Relaxed structures: Fm-3m Rh(111) on Im-3m Nb(111)

3 cells of Rh(111) on 1 of Nb(111), with [11-2] along [10-1]; the film is strained by +0.2% and +0.2% in the plane and +0.1% along its normal. The learned potential PET-MAD placed the film on the substrate, for up to three pairs of terminations. DFT then relaxed up to 6 Å on each side of the interface, with the rest of the substrate held and the rest of the film rigid, and the same atoms of each slab alone.

The interface (Nb13Rh18), relaxed in r2SCAN+rVV10:
31
Lattice="4.6588 0 0 -2.3294 4.0346 0 0 0 38.4" pbc="T T F"
Nb 4.655 0.001 7.408
Nb 2.33 1.345 8.102
Nb 0.002 2.69 8.913
Nb 4.656 0.001 9.976
Nb 2.326 1.345 10.89
Nb -0.001 2.69 11.85
Nb 0 0 12.793
Nb 2.31 1.368 13.734
Nb -0.023 2.724 14.684
Nb 4.638 0.033 15.562
Nb 2.299 1.386 16.686
Nb -0.027 2.726 17.583
Nb 4.635 0.028 18.279
Rh 0.817 1.418 20.121
Rh 3.126 2.525 20.07
Rh 0.616 3.987 20.108
Rh 2.29 1.291 22.348
Rh -0.044 2.636 22.333
Rh 2.283 3.976 22.284
Rh 3.841 1.278 24.5
Rh 1.506 2.642 24.495
Rh -0.835 3.968 24.501
Rh 0.727 1.279 26.685
Rh 3.056 2.624 26.685
Rh 0.727 3.969 26.685
Rh 2.278 1.275 28.849
Rh -0.052 2.62 28.849
Rh 2.278 3.965 28.849
Rh 3.833 1.275 30.984
Rh 1.503 2.62 30.984
Rh -0.826 3.965 30.984

The strained slab of Fm-3m Rh(111) alone (Rh18), relaxed in r2SCAN+rVV10:
18
Lattice="4.6588 0 0 -2.3294 4.0346 0 0 0 24" pbc="T T F"
Rh 2.642 0.094 6.602
Rh 0.312 1.438 6.601
Rh 2.641 2.784 6.601
Rh 4.194 0.093 8.736
Rh 1.864 1.439 8.736
Rh -0.465 2.783 8.737
Rh 1.086 0.096 10.899
Rh 3.416 1.44 10.899
Rh 1.087 2.785 10.9
Rh 2.641 0.095 13.1
Rh 0.311 1.44 13.1
Rh 2.64 2.785 13.1
Rh 4.192 0.091 15.263
Rh 1.862 1.436 15.263
Rh -0.467 2.781 15.263
Rh 1.088 0.091 17.399
Rh 3.417 1.436 17.399
Rh 1.088 2.781 17.399
